Relaxed surfaces of Ba4HfBi4 (P-43n)

Miller indices refer to the conventional cell with roughly a = 14.7 Å. A slab's termination, or an adsorbate's site, needn't be the most stable one. Unless it was free, the lattice is the bulk crystal's, which may come from another functional.

A (100) slab (32 Ba, 32 Bi and 8 Hf atoms), relaxed in r2SCAN+rVV10 with the first 34 atoms held:
72
Lattice="14.5845 0 0 0 14.5845 0 0 0 28.8656" pbc="T T F"
Bi 1.707 2.075 11.644
Bi 12.878 12.509 11.644
Bi 12.968 5.217 11.734
Bi 5.661 5.661 11.658
Bi 8.923 8.923 11.658
Bi 1.617 9.367 11.734
Ba 2.127 5.875 12.021
Ba 12.457 8.71 12.021
Bi 8.999 1.617 12.102
Bi 5.586 12.968 12.102
Ba 12.59 1.417 12.154
Ba 9.419 5.165 12.154
Ba 5.165 9.419 12.154
Ba 1.994 13.167 12.154
Hf 7.292 0 13.673
Bi 5.675 1.707 15.244
Ba 2.127 2.127 15.193
Ba 5.875 5.298 15.192
Ba 8.71 9.286 15.192
Ba 12.458 12.458 15.193
Bi 8.909 12.878 15.244
Ba 13.167 5.165 15.325
Ba 1.417 9.419 15.325
Bi 2.075 5.675 15.613
Bi 12.509 8.909 15.613
Bi 12.953 1.631 15.688
Bi 9.367 5.586 15.703
Bi 5.217 8.999 15.703
Bi 1.631 12.953 15.688
Ba 9.419 1.994 15.902
Ba 5.165 12.59 15.902
Hf 0 0 17.319
Hf 3.646 7.292 17.319
Hf 10.938 7.292 17.319
Ba 2.043 1.408 7.996
Bi 5.556 1.594 7.958
Ba 5.215 5.085 7.976
Ba 9.369 9.5 7.976
Bi 9.028 12.99 7.958
Ba 12.541 13.176 7.996
Ba 12.438 5.836 8.156
Ba 2.147 8.748 8.156
Bi 1.623 5.226 8.315
Bi 12.962 9.359 8.315
Bi 12.847 2.089 8.424
Bi 8.913 5.644 8.368
Bi 5.671 8.94 8.368
Bi 1.737 12.495 8.424
Ba 9.084 1.928 8.516
Ba 5.5 12.656 8.516
Hf 0.008 3.644 10.019
Hf 7.292 7.292 10.011
Hf 14.577 10.941 10.019
Ba 5.3 2.117 11.427
Ba 9.284 12.467 11.427
Ba 5.125 2.032 18.715
Ba 9.46 12.552 18.715
Bi 1.59 1.656 18.986
Bi 5.237 5.613 18.952
Bi 12.499 5.646 19.03
Bi 2.085 8.938 19.03
Bi 9.347 8.972 18.952
Bi 12.994 12.928 18.986
Ba 1.429 5.196 19.196
Ba 13.155 9.389 19.196
Ba 8.701 5.312 19.342
Ba 5.884 9.272 19.342
Ba 12.47 2.088 19.364
Ba 2.114 12.496 19.364
Bi 8.894 1.707 19.487
Bi 5.691 12.877 19.487
Hf 7.292 0 20.928

A (110) slab (32 Ba, 32 Bi and 8 Hf atoms), relaxed in r2SCAN+rVV10 with the first 18 atoms held:
72
Lattice="14.5845 0 0 0 20.6256 0 0 0 26.1128" pbc="T T F"
Ba 2.127 2.412 12.648
Ba 9.419 7.901 12.648
Bi 5.675 12.987 12.796
Bi 12.968 17.952 12.796
Hf 7.292 0 13.056
Bi 5.661 2.307 13.056
Ba 9.419 3.008 13.056
Ba 2.127 7.305 13.056
Bi 12.953 8.006 13.056
Hf 0 10.313 13.056
Bi 12.953 12.62 13.056
Ba 2.127 13.321 13.056
Ba 9.419 17.618 13.056
Bi 5.661 18.319 13.056
Bi 12.968 2.674 13.317
Bi 5.675 7.639 13.317
Ba 9.419 12.725 13.464
Ba 2.127 18.213 13.464
Ba 9.52 5.595 6.847
Bi 12.24 7.634 7.729
Ba 1.113 7.834 8.277
Bi 5.471 12.946 8.291
Bi 12.832 18.022 8.289
Ba 2.172 13.076 8.437
Bi 4.237 6.726 8.5
Ba 9.536 17.918 8.535
Hf 9.866 7.824 9.228
Bi 8.745 10.354 10.09
Bi 2.157 5.106 10.193
Bi 9.412 5.169 10.239
Ba 12.313 10.291 10.206
Ba 5.012 0.063 10.31
Hf 7.311 12.831 10.349
Ba 5.123 9.749 10.399
Hf 0.113 18.003 10.371
Bi 8.973 15.135 10.497
Bi 1.638 20.35 10.494
Bi 1.497 10.451 10.629
Ba 12.532 15.156 10.583
Bi 1.684 15.649 10.563
Ba 5.243 15.804 10.585
Ba 13.06 5.361 10.709
Bi 8.828 20.601 10.674
Ba 12.501 0.208 10.788
Ba 5.888 5.12 10.927
Ba 13.181 15.432 15.186
Ba 5.209 10.521 15.325
Bi 1.536 10.288 15.439
Ba 5.767 15.674 15.404
Bi 8.79 0.138 15.484
Ba 5.24 4.843 15.53
Ba 12.535 5.491 15.528
Bi 1.681 4.822 15.616
Bi 8.977 5.337 15.55
Bi 8.93 10.037 15.619
Hf 7.406 7.691 15.742
Ba 12.415 20.062 15.714
Hf 0.018 2.518 15.764
Ba 12.305 10.376 15.803
Bi 9.449 15.419 15.92
Bi 2.12 15.482 15.874
Ba 5.021 20.604 15.907
Bi 1.453 0.042 16.022
Hf 2.574 18.137 16.885
Ba 2.243 7.605 17.578
Bi 11.529 17.039 17.613
Ba 9.464 2.763 17.676
Bi 12.764 2.633 17.822
Bi 5.54 7.709 17.824
Ba 8.405 18.146 17.836
Bi 4.948 17.947 18.384
Ba 2.228 15.908 19.266

A (100) slab (32 Ba, 32 Bi and 8 Hf atoms), relaxed in r2SCAN+rVV10 with the first 32 atoms held:
72
Lattice="14.5845 0 0 0 14.5845 0 0 0 31.0944" pbc="T T F"
Bi 8.923 5.661 12.144
Bi 5.661 8.923 12.144
Bi 12.878 2.075 12.158
Bi 1.707 12.509 12.158
Ba 9.286 2.127 12.358
Ba 5.298 12.457 12.358
Hf 0 3.646 13.775
Hf 7.292 7.292 13.775
Hf 0 10.938 13.775
Ba 5.298 2.127 15.192
Ba 9.286 12.457 15.192
Bi 1.707 2.075 15.392
Bi 5.661 5.661 15.406
Bi 8.923 8.923 15.406
Bi 12.878 12.509 15.392
Bi 12.968 5.217 15.481
Bi 1.617 9.367 15.481
Ba 2.127 5.875 15.769
Ba 12.457 8.71 15.769
Ba 12.59 1.417 15.902
Bi 8.999 1.617 15.85
Ba 9.419 5.165 15.902
Ba 5.165 9.419 15.902
Bi 5.586 12.968 15.85
Ba 1.994 13.167 15.902
Hf 7.292 0 17.421
Ba 2.127 2.127 18.94
Ba 5.875 5.298 18.94
Ba 8.71 9.286 18.94
Ba 12.458 12.458 18.94
Bi 5.675 1.707 18.992
Bi 8.909 12.878 18.992
Ba 5.551 1.764 8.016
Ba 9.033 12.821 8.016
Bi 8.928 1.623 8.565
Bi 5.656 12.961 8.565
Hf 7.292 0 10.226
Bi 5.509 1.718 11.674
Bi 9.075 12.867 11.674
Ba 1.959 1.374 11.802
Ba 5.169 5.228 11.814
Ba 9.416 9.357 11.814
Ba 12.625 13.211 11.802
Ba 12.457 5.831 11.879
Ba 2.127 8.753 11.879
Bi 1.62 5.22 12.046
Bi 12.964 9.365 12.046
Ba 13.192 5.148 19.043
Ba 1.393 9.437 19.043
Bi 2.091 5.724 19.34
Bi 12.493 8.86 19.34
Bi 12.904 1.636 19.413
Bi 9.363 5.456 19.441
Bi 5.221 9.129 19.441
Bi 1.68 12.949 19.413
Ba 9.411 1.896 19.481
Ba 5.173 12.688 19.481
Hf 0 0 21.007
Hf 10.957 7.179 21.043
Hf 3.627 7.406 21.043
Bi 5.249 5.748 22.64
Bi 9.336 8.836 22.64
Bi 1.629 1.62 22.676
Bi 12.956 12.965 22.676
Bi 12.528 5.554 22.782
Bi 2.057 9.031 22.782
Ba 1.575 5.138 22.898
Ba 13.01 9.447 22.898
Ba 8.635 5.427 22.996
Ba 5.949 9.157 22.996
Ba 12.763 2.07 23.058
Ba 1.822 12.514 23.058

A (210) slab (64 Ba, 64 Bi and 16 Hf atoms), relaxed in r2SCAN+rVV10 with the first 88 atoms held:
144
Lattice="14.5845 0 0 0 32.6119 0 0 0 31.5513" pbc="T T F"
Ba 5.165 4.212 12.087
Bi 1.617 3.859 12.321
Bi 5.675 28.709 12.278
Bi 12.509 12.033 12.362
Ba 5.298 19.883 12.404
Bi 1.707 20.085 12.361
Bi 12.953 28.278 12.409
Bi 5.217 11.993 12.483
Ba 8.71 12.578 12.512
Bi 8.999 20.7 12.566
Ba 2.127 28.943 12.63
Ba 1.417 12.519 12.69
Ba 12.59 20.836 12.721
Bi 8.923 3.991 12.752
Ba 12.457 4.411 12.781
Ba 9.419 28.249 12.829
Hf 7.292 22.828 13.31
Ba 9.286 17.348 13.672
Bi 12.968 0.807 13.848
Bi 12.878 17.193 13.807
Bi 2.075 8.98 13.889
Bi 9.367 9.101 13.929
Bi 1.631 25.36 13.868
Ba 9.419 0.408 13.989
Bi 8.909 24.997 14.134
Ba 5.165 25.714 14.097
Bi 5.661 1.073 14.211
Ba 5.875 8.773 14.414
Bi 5.586 16.988 14.422
Ba 13.167 8.951 14.474
Ba 12.458 25.138 14.533
Ba 2.127 0.844 14.565
Ba 1.994 17.031 14.624
Hf 7.292 3.261 14.94
Ba 2.127 5.679 15.316
Ba 12.458 13.996 15.348
Ba 1.994 22.104 15.257
Ba 13.167 30.183 15.407
Bi 5.586 22.146 15.458
Ba 5.875 30.362 15.467
Bi 5.661 5.45 15.67
Bi 8.909 14.138 15.747
Ba 5.165 13.421 15.784
Ba 9.419 6.115 15.892
Bi 12.968 5.716 16.033
Bi 1.631 13.774 16.013
Bi 9.367 30.034 15.952
Bi 2.075 30.154 15.992
Bi 12.878 21.941 16.073
Ba 9.286 21.786 16.209
Hf 7.292 16.306 16.571
Ba 12.457 2.111 17.1
Bi 8.923 2.532 17.129
Ba 9.419 10.885 17.052
Ba 12.59 18.298 17.159
Ba 1.417 26.616 17.191
Ba 2.127 10.191 17.25
Bi 8.999 18.434 17.315
Ba 8.71 26.556 17.369
Bi 5.217 27.141 17.398
Bi 12.953 10.856 17.472
Bi 1.707 19.049 17.52
Ba 5.298 19.251 17.477
Bi 12.509 27.101 17.519
Bi 1.617 2.663 17.56
Bi 5.675 10.425 17.603
Ba 5.165 2.31 17.794
Hf 0 4.892 18.202
Hf 0 13.045 18.202
Hf 0 21.198 18.202
Hf 3.646 29.351 18.202
Hf 10.938 29.351 18.202
Ba 5.165 23.779 18.609
Bi 5.675 15.664 18.8
Bi 1.617 23.427 18.844
Ba 5.298 6.839 18.926
Bi 1.707 7.04 18.884
Bi 12.953 15.233 18.931
Bi 12.509 31.6 18.885
Bi 5.217 31.56 19.005
Ba 8.71 32.145 19.034
Bi 8.999 7.655 19.089
Ba 12.59 7.791 19.244
Ba 2.127 15.898 19.153
Ba 1.417 32.086 19.212
Bi 8.923 23.558 19.274
Ba 12.457 23.978 19.303
Ba 9.419 15.204 19.351
Bi 5.555 30.042 7.979
Ba 2.247 30.021 8.195
Ba 5.895 10.512 9.142
Ba 13.252 10.475 9.147
Ba 12.309 26.869 9.102
Ba 5.19 26.548 9.432
Bi 1.552 26.845 9.393
Bi 8.885 27.052 9.356
Bi 12.836 2.319 9.549
Bi 2.099 10.423 9.466
Bi 9.344 10.573 9.46
Bi 12.632 18.57 9.734
Ba 9.562 2.102 9.779
Hf 7.412 29.376 9.941
Ba 9.347 23.796 10.587
Ba 1.383 6.954 10.712
Ba 12.644 15.24 10.668
Ba 2.036 23.178 10.769
Bi 5.275 7.495 10.904
Ba 12.548 31.414 10.853
Bi 8.983 31.565 10.874
Ba 8.776 7.113 10.963
Bi 12.512 7.567 10.99
Bi 1.546 15.565 11.024
Bi 12.902 23.951 10.962
Bi 1.674 31.994 10.964
Bi 5.605 23.44 11.098
Ba 5.232 32.024 11.052
Ba 4.777 15.265 11.445
Hf 0.054 1.638 11.55
Hf 0.038 17.949 11.565
Hf 3.625 9.703 11.681
Hf 10.913 9.813 11.684
Hf 0.02 26.096 11.673
Hf 7.348 9.768 19.932
Ba 9.578 4.461 20.081
Bi 12.844 4.253 20.295
Bi 13.102 20.447 20.424
Bi 1.548 12.288 20.485
Ba 5.186 12.565 20.488
Bi 2.024 28.65 20.45
Bi 9.443 28.71 20.528
Bi 8.903 12.035 20.577
Ba 9.544 20.304 20.627
Bi 5.648 20.607 20.641
Ba 12.342 12.285 20.802
Ba 5.937 28.429 20.801
Ba 13.171 28.772 20.761
Ba 2.264 20.54 20.861
Ba 2.238 9.06 21.62
Hf 7.122 22.826 21.562
Ba 2.432 25.446 21.588
Bi 5.525 9.024 21.899
Bi 5.671 25.258 22.115
Ba 9.141 25.567 22.275
Bi 9.051 22.317 23.501

A (211) slab (64 Ba, 64 Bi and 16 Hf atoms), relaxed in r2SCAN+rVV10 with the first 64 atoms held:
144
Lattice="20.6256 0 0 0 25.2611 0 0 0 28.8013" pbc="T T F"
Bi 4.832 3.064 12.007
Ba 5.658 9.315 11.985
Bi 15.793 15.694 12.007
Ba 14.967 21.946 11.985
Hf 10.313 0 12.083
Bi 10.313 2.825 12.083
Hf 15.469 6.315 12.083
Ba 10.313 8.947 12.083
Hf 10.313 12.631 12.083
Bi 10.313 15.456 12.083
Hf 5.156 18.946 12.083
Ba 10.313 21.577 12.083
Bi 15.533 3.49 12.157
Ba 15.375 9.982 12.221
Bi 5.093 16.12 12.157
Ba 5.25 22.612 12.221
Bi 17.819 7.274 13.329
Bi 2.806 19.905 13.329
Bi 13.119 7.17 13.403
Bi 7.506 19.801 13.403
Bi 2.546 7.7 13.48
Bi 18.08 20.33 13.48
Ba 18.213 1.561 13.585
Hf 2.578 10.525 13.572
Ba 2.412 14.192 13.585
Hf 18.047 23.156 13.572
Ba 7.305 1.228 13.82
Ba 13.321 1.228 13.82
Ba 7.305 13.858 13.82
Ba 13.321 13.858 13.82
Bi 7.767 7.17 13.854
Bi 12.859 19.801 13.854
Ba 2.412 0.895 14.056
Ba 18.213 13.526 14.056
Ba 0 5.438 14.564
Ba 0 18.069 14.564
Bi 10.313 11.689 14.747
Bi 10.313 24.319 14.747
Ba 10.721 4.952 14.908
Ba 4.654 5.223 14.879
Bi 0.261 11.381 14.947
Bi 4.832 11.537 14.946
Ba 9.905 17.582 14.908
Ba 15.971 17.853 14.879
Bi 20.365 24.011 14.947
Bi 15.793 24.168 14.946
Bi 15.533 11.537 15.398
Bi 5.093 24.168 15.398
Ba 15.563 5.223 15.586
Ba 5.062 17.853 15.586
Ba 12.555 9.315 16.163
Ba 8.071 21.946 16.163
Ba 18.383 9.162 16.272
Ba 2.242 21.792 16.272
Ba 7.663 9.982 16.399
Ba 12.963 22.612 16.399
Hf 7.735 6.315 16.549
Hf 12.891 18.946 16.549
Bi 7.639 3.49 16.567
Bi 12.987 16.12 16.567
Bi 2.307 3.268 16.705
Bi 18.319 3.268 16.705
Bi 2.307 15.899 16.705
Bi 18.319 15.899 16.705
Bi 2.644 2.988 7.978
Bi 17.982 15.618 7.978
Ba 20.489 0.67 9.068
Ba 5.508 0.751 9.143
Ba 0.137 13.301 9.068
Ba 15.118 13.381 9.143
Bi 15.371 7.099 9.419
Bi 5.254 19.73 9.419
Ba 15.34 0.688 10.055
Ba 5.285 13.319 10.055
Ba 18.205 5.171 10.324
Ba 2.421 17.802 10.324
Ba 12.701 4.886 10.538
Ba 2.675 5.62 10.532
Ba 7.925 17.517 10.538
Ba 17.95 18.25 10.532
Hf 2.564 2.115 10.613
Bi 17.986 11.894 10.642
Hf 18.062 14.746 10.613
Bi 2.639 24.524 10.642
Bi 2.545 11.387 10.815
Bi 8.005 11.531 10.795
Bi 12.642 11.705 10.824
Bi 18.08 24.018 10.815
Bi 12.62 24.161 10.795
Bi 7.984 24.336 10.824
Ba 7.693 4.812 11.346
Ba 12.933 17.443 11.346
Bi 0.167 3.198 11.756
Bi 20.459 15.829 11.756
Ba 20.124 9.539 11.955
Ba 0.502 22.169 11.955
Bi 12.994 3.071 16.786
Bi 7.632 15.701 16.786
Ba 2.713 9.073 16.857
Ba 17.913 21.703 16.857
Ba 10.008 1.077 17.713
Ba 10.618 13.708 17.713
Ba 15.851 1.093 17.893
Bi 0.107 7.153 17.919
Bi 10.006 7.399 17.904
Bi 15.45 7.633 17.949
Ba 4.774 13.724 17.893
Bi 20.518 19.783 17.919
Bi 10.62 20.029 17.904
Bi 5.176 20.263 17.949
Ba 5.042 1.366 18.042
Hf 20.6 4.304 17.982
Bi 5.452 7.167 17.955
Ba 15.584 13.997 18.042
Hf 0.026 16.934 17.982
Bi 15.173 19.798 17.955
Hf 15.436 10.438 18.133
Hf 5.189 23.068 18.133
Ba 0.227 0.73 18.267
Ba 20.399 13.361 18.267
Bi 13.031 11.534 19.136
Bi 7.595 24.165 19.136
Bi 17.813 11.404 19.193
Bi 2.812 24.035 19.193
Bi 7.597 11.915 19.252
Bi 13.028 24.546 19.252
Ba 12.861 5.731 19.389
Ba 7.764 18.361 19.389
Hf 12.931 2.121 19.59
Ba 2.746 5.532 19.624
Hf 7.695 14.752 19.59
Ba 17.88 18.163 19.624
Ba 8.087 5.058 19.841
Ba 17.751 5.592 19.818
Ba 12.538 17.689 19.841
Ba 2.875 18.223 19.818
Ba 10.218 10.126 20.307
Ba 10.407 22.756 20.307
Bi 15.258 3.348 20.556
Bi 0.059 3.471 20.633
Bi 5.368 15.978 20.556
Bi 20.566 16.102 20.633
Bi 10.61 3.159 20.727
Bi 10.015 15.789 20.727
